Relaxed surfaces of MgSc3Rh4 (Im-3m)

Miller indices refer to the conventional cell with roughly a = 6.4 Å. A slab's termination, or an adsorbate's site, needn't be the most stable one. Unless it was free, the lattice is the bulk crystal's, which may come from another functional.

A (110) slab (3 Mg, 12 Rh and 9 Sc atoms), relaxed in r2SCAN with the first 8 atoms held:
24
Lattice="5.5016 0 0 -1.8339 5.1869 0 0 0 26.13" pbc="T T F"
Sc 0 0 11.942
Rh 2.751 0 11.942
Rh -0.917 2.593 11.942
Mg 1.834 2.593 11.942
Rh 0.917 1.297 14.188
Sc 3.668 1.297 14.188
Sc 0 3.89 14.188
Rh 2.751 3.89 14.188
Mg 0 0 7.379
Sc 1.834 2.593 7.42
Rh 2.751 0 7.612
Rh -0.917 2.593 7.612
Rh 0.916 1.295 9.671
Sc 3.665 1.299 9.688
Sc 0.003 3.888 9.688
Rh 2.752 3.892 9.671
Mg 0 0 16.411
Rh 2.751 0 16.458
Rh -0.917 2.593 16.458
Sc 1.834 2.593 16.451
Rh 0.978 1.383 18.567
Rh 2.69 3.804 18.567
Sc 3.808 1.197 18.688
Sc -0.14 3.989 18.688

A (211) slab (4 Mg, 16 Rh and 12 Sc atoms), relaxed in r2SCAN with the first 12 atoms held:
32
Lattice="5.5016 0 0 0 8.984 0 0 0 25.2738" pbc="T T F"
Rh 0.917 2.246 11.34
Sc 3.668 2.246 11.34
Rh 0.917 6.738 11.34
Sc 3.668 6.738 11.34
Mg 1.834 0 12.637
Rh 4.585 0 12.637
Sc 1.834 4.492 12.637
Rh 4.585 4.492 12.637
Sc 0 2.246 13.934
Rh 2.751 2.246 13.934
Sc 0 6.738 13.934
Rh 2.751 6.738 13.934
Mg 3.72 0 7.493
Rh 0.991 0 7.758
Sc 1.776 2.297 8.726
Sc 1.776 6.687 8.726
Rh 4.476 2.183 8.882
Rh 4.476 6.801 8.882
Rh 2.727 0 10.043
Mg 5.435 4.492 10.003
Sc 5.491 0 10.085
Rh 2.713 4.492 10.053
Sc 3.709 0 15.202
Rh 0.894 4.492 15.214
Mg 3.625 4.492 15.16
Rh 0.973 0 15.271
Rh 4.652 2.289 16.406
Rh 4.652 6.695 16.406
Sc 1.896 2.213 16.587
Sc 1.896 6.771 16.587
Rh 2.47 4.492 17.58
Sc 5.287 4.492 17.658

A (321) slab (7 Mg, 28 Rh and 21 Sc atoms), relaxed in r2SCAN with the first 24 atoms held:
56
Lattice="5.5016 0 0 -1.8339 13.7233 0 0 0 25.9358" pbc="T T F"
Sc 1.834 5.391 10.846
Rh 4.585 5.391 10.846
Rh 0.917 12.253 10.846
Sc 3.668 12.253 10.846
Mg 0 2.941 11.695
Rh 2.751 2.941 11.695
Rh -0.917 9.802 11.695
Sc 1.834 9.802 11.695
Rh 0.917 0.49 12.543
Sc 3.668 0.49 12.543
Sc 0 7.352 12.543
Rh 2.751 7.352 12.543
Rh 0.917 4.901 13.392
Sc 3.668 4.901 13.392
Mg 0 11.763 13.392
Rh 2.751 11.763 13.392
Sc 1.834 2.451 14.241
Rh 4.585 2.451 14.241
Rh 0.917 9.312 14.241
Sc 3.668 9.312 14.241
Sc 0 0 15.09
Rh 2.751 0 15.09
Rh -0.917 6.862 15.09
Mg 1.834 6.862 15.09
Sc 0.006 1.465 7.52
Sc 2.038 8.34 7.593
Rh 2.772 1.459 7.73
Rh -0.648 8.239 7.66
Sc -0.05 5.859 8.237
Mg 1.826 12.679 8.224
Rh 2.688 5.914 8.426
Rh -0.964 12.833 8.44
Rh 0.845 3.427 9.09
Sc 3.609 3.423 9.142
Sc -0.087 10.296 9.071
Rh 2.701 10.277 9.177
Sc 1.824 0.977 10.037
Rh 4.575 0.978 9.999
Rh 0.946 7.845 10.009
Mg 3.705 7.831 10.057
Sc -0.031 4.426 15.917
Rh 2.717 4.387 15.932
Rh -0.894 11.26 15.941
Sc 1.846 11.289 15.902
Rh 2.863 8.814 16.749
Mg 3.718 1.939 16.833
Rh 0.933 1.956 16.782
Sc 0.15 8.78 16.85
Rh 2.852 13.185 17.486
Rh 0.917 6.219 17.562
Sc 3.572 6.424 17.673
Sc 0.045 13.269 17.674
Rh 4.466 4.092 18.244
Rh 0.881 10.879 18.203
Sc 1.802 3.798 18.405
Mg 3.643 10.743 18.449

A (111) slab (6 Mg, 24 Rh and 18 Sc atoms), relaxed in r2SCAN with the first 20 atoms held:
48
Lattice="8.984 0 0 4.492 7.7804 0 0 0 25.9031" pbc="T T F"
Rh 0 0 11.118
Rh 4.492 0 11.118
Rh 2.246 3.89 11.118
Rh 6.738 3.89 11.118
Sc 2.246 1.297 12.035
Sc 6.738 1.297 12.035
Sc 4.492 5.187 12.035
Mg 8.984 5.187 12.035
Rh 4.492 2.593 12.952
Rh 8.984 2.593 12.952
Rh 6.738 6.484 12.952
Rh 11.23 6.484 12.952
Mg 0 0 13.868
Sc 4.492 0 13.868
Sc 2.246 3.89 13.868
Sc 6.738 3.89 13.868
Rh 2.246 1.297 14.785
Rh 6.738 1.297 14.785
Rh 4.492 5.187 14.785
Rh 8.984 5.187 14.785
Rh 4.462 2.611 7.699
Rh 6.851 6.419 7.824
Mg 8.966 0.01 8.376
Sc 4.476 0.092 8.353
Sc 2.319 3.848 8.378
Sc 6.65 3.858 8.353
Rh 2.237 1.327 9.323
Rh 4.461 5.179 9.323
Rh 9.02 5.166 9.291
Rh 6.712 1.312 9.377
Sc 8.984 2.617 10.187
Sc 6.766 6.467 10.243
Sc 11.209 6.472 10.187
Mg 4.479 2.601 10.273
Mg 4.477 2.602 15.69
Sc 8.98 2.566 15.663
Sc 6.729 6.489 15.737
Sc 11.252 6.501 15.663
Rh 6.733 3.915 16.554
Rh 11.212 3.9 16.615
Rh 4.551 7.747 16.641
Rh 8.96 7.773 16.554
Sc 6.647 1.349 17.528
Sc 2.301 1.367 17.51
Sc 4.458 5.104 17.51
Mg 8.975 5.192 17.596
Rh 8.965 2.422 18.087
Rh 11.369 6.586 18.087
